Relaxed structures from a DFT study of gaseous AlCl3(py); name: trichloro(pyridine)aluminium

They can include metastable forms and fragments. An ion may have rearranged or come apart. Learned potentials proposed many of the starting structures.

The neutral form of AlCl3(py) (1 Al, 5 C, 3 Cl, 5 H and 1 N atoms, singlet), relaxed in ωB97X-D3(BJ):
15
pbc="F F F"
Al 1.192 1.308 -1.785
Cl 2.151 2.901 -0.779
Cl 2.469 -0.157 -2.615
Cl -0.416 1.851 -3.044
C 0.29 0.7 0.938
C -0.373 -0.016 1.928
C -1.068 -1.17 1.57
C -1.077 -1.572 0.234
C -0.39 -0.805 -0.697
N 0.277 0.306 -0.343
H 0.853 1.611 1.15
H -0.341 0.334 2.961
H -1.6 -1.753 2.327
H -1.608 -2.469 -0.09
H -0.359 -1.068 -1.756

The cation of AlCl3(py) (1 Al, 5 C, 3 Cl, 5 H and 1 N atoms, charge +1, doublet), relaxed in ωB97X-D3(BJ):
15
pbc="F F F"
Al 1.216 1.369 -1.569
Cl 2.182 2.976 -0.74
Cl 2.162 0.043 -3.018
Cl 0.007 1.533 -3.377
C 0.279 0.696 1.022
C -0.398 -0.037 1.983
C -1.093 -1.183 1.593
C -1.089 -1.562 0.247
C -0.393 -0.785 -0.663
N 0.278 0.325 -0.279
H 0.84 1.6 1.268
H -0.378 0.292 3.024
H -1.635 -1.779 2.332
H -1.619 -2.453 -0.096
H -0.359 -1.037 -1.725

The anion of AlCl3(py) (1 Al, 5 C, 3 Cl, 5 H and 1 N atoms, charge -1, doublet), relaxed in ωB97X-D3(BJ):
15
pbc="F F F"
Al 1.154 1.254 -1.719
Cl 2.197 2.923 -0.849
Cl 2.526 -0.067 -2.725
Cl -0.298 1.937 -3.156
C 0.281 0.697 0.977
C -0.383 -0.012 1.942
C -1.109 -1.197 1.616
C -1.092 -1.582 0.243
C -0.414 -0.842 -0.687
N 0.295 0.318 -0.364
H 0.841 1.604 1.211
H -0.342 0.353 2.973
H -1.644 -1.775 2.372
H -1.621 -2.48 -0.094
H -0.391 -1.127 -1.741

The neutral form of AlCl2(py) (1 Al, 5 C, 2 Cl, 5 H and 1 N atoms, doublet), relaxed in ωB97X-D3(BJ):
14
pbc="F F F"
Al -0.62 2.589 -0.794
Cl 1.058 2.963 -2.081
Cl -0.494 3.581 1.106
C 0.352 -0.164 -1.105
C 0.56 -1.502 -0.797
C 0.165 -1.972 0.456
C -0.423 -1.084 1.356
C -0.597 0.24 0.973
N -0.217 0.684 -0.235
H 0.652 0.266 -2.063
H 1.029 -2.16 -1.531
H 0.316 -3.02 0.729
H -0.742 -1.406 2.349
H -1.038 0.986 1.638

The cation of AlCl2(py) (1 Al, 5 C, 2 Cl, 5 H and 1 N atoms, charge +1, singlet), relaxed in ωB97X-D3(BJ):
14
pbc="F F F"
Al -0.092 2.556 -0.54
Cl 0.655 3.041 -2.375
Cl -0.893 3.691 0.952
C 0.485 -0.164 -1.057
C 0.548 -1.522 -0.8
C 0.072 -2.001 0.423
C -0.454 -1.103 1.355
C -0.489 0.244 1.04
N -0.026 0.703 -0.149
H 0.841 0.267 -1.995
H 0.966 -2.194 -1.553
H 0.111 -3.071 0.65
H -0.834 -1.44 2.322
H -0.89 0.992 1.728

The anion of AlCl2(py) (1 Al, 5 C, 2 Cl, 5 H and 1 N atoms, charge -1, singlet), relaxed in ωB97X-D3(BJ):
14
pbc="F F F"
Al 1.908 -2.11 3.937
Cl 2.934 -1.55 1.976
Cl -0.206 -1.473 3.356
C 0.092 0.967 -2.118
C 0.836 0.366 -1.101
C 0.176 -0.053 0.055
C -1.201 0.151 0.134
C -1.85 0.762 -0.941
N -1.227 1.166 -2.052
H 0.585 1.307 -3.037
H 1.916 0.224 -1.205
H 0.72 -0.53 0.876
H -1.75 -0.163 1.026
H -2.933 0.936 -0.908
